Relaxed crystal structures

Cu23In6 (Fm-3m), relaxed in r2SCAN:
{"group": "Fm-3m", "cell": {"a": 11.685}, "sites": [["Cu", "4a", 0, 0, 0], ["Cu", "24d", 0, 0.25, 0.25], ["Cu", "32f", 0.1197, 0.1197, 0.1197], ["Cu", "32f", 0.3292, 0.3292, 0.3292], ["In", "24e", 0.2871, 0, 0]]}

Pt2Cu5Ge (Pbam), relaxed in r2SCAN:
{"group": "Pbam", "cell": {"a": 5.29, "b": 10.541, "c": 3.696}, "sites": [["Pt", "4g", 0.227, 0.3802, 0], ["Cu", "2b", 0, 0, 0.5], ["Cu", "4g", 0.2209, 0.1326, 0], ["Cu", "4h", 0.027, 0.7513, 0.5], ["Ge", "2d", 0, 0.5, 0.5]]}

Y3RuCu2 (P4/mmm), relaxed in r2SCAN:
{"group": "P4/mmm", "cell": {"a": 3.435, "c": 10.384}, "sites": [["Y", "1a", 0, 0, 0], ["Y", "2g", 0, 0, 0.3403], ["Ru", "1d", 0.5, 0.5, 0.5], ["Cu", "2h", 0.5, 0.5, 0.1679]]}

Y3RuCu2 (P-3m1), relaxed in r2SCAN:
{"group": "P-3m1", "cell": {"a": 4.849, "c": 5.985}, "sites": [["Ru", "1a", 0, 0, 0], ["Cu", "2d", "1/3", "2/3", 0.3259], ["Y", "1b", 0, 0, 0.5], ["Y", "2d", "1/3", "2/3", 0.8385]]}

Mg3ZrCu8 (P3m1), relaxed in r2SCAN:
{"group": "P3m1", "cell": {"a": 4.939, "c": 8.027}, "sites": [["Mg", "1a", 0, 0, 0], ["Mg", "1a", 0, 0, 0.3704], ["Mg", "1b", "1/3", "2/3", 0.4809], ["Zr", "1b", "1/3", "2/3", 0.8632], ["Cu", "1c", "2/3", "1/3", 0.4316], ["Cu", "1c", "2/3", "1/3", 0.9295], ["Cu", "3d", 0.4986, 0.5014, 0.1783], ["Cu", "3d", 0.836, 0.164, 0.6794]]}

Ni3Cu7 (C2/m), relaxed in r2SCAN:
{"group": "C2/m", "cell": {"a": 12.728, "b": 3.553, "c": 4.993, "beta": 101.95}, "sites": [["Ni", "2a", 0, 0, 0], ["Ni", "4i", 0.2008, 0, 0.5981], ["Cu", "2c", 0, 0, 0.5], ["Cu", "4i", 0.1998, 0, 0.1006], ["Cu", "4i", 0.3992, 0, 0.6992], ["Cu", "4i", 0.4, 0, 0.1998]]}

Ni3Cu7 (R-3m), relaxed in r2SCAN:
{"group": "R-3m", "cell": {"a": 2.503, "c": 61.461}, "sites": [["Ni", "3a", 0, 0, 0], ["Ni", "6c", 0, 0, 0.3012], ["Cu", "6c", 0, 0, 0.0992], ["Cu", "6c", 0, 0, 0.2004], ["Cu", "6c", 0, 0, 0.3987], ["Cu", "3b", 0, 0, 0.5]]}
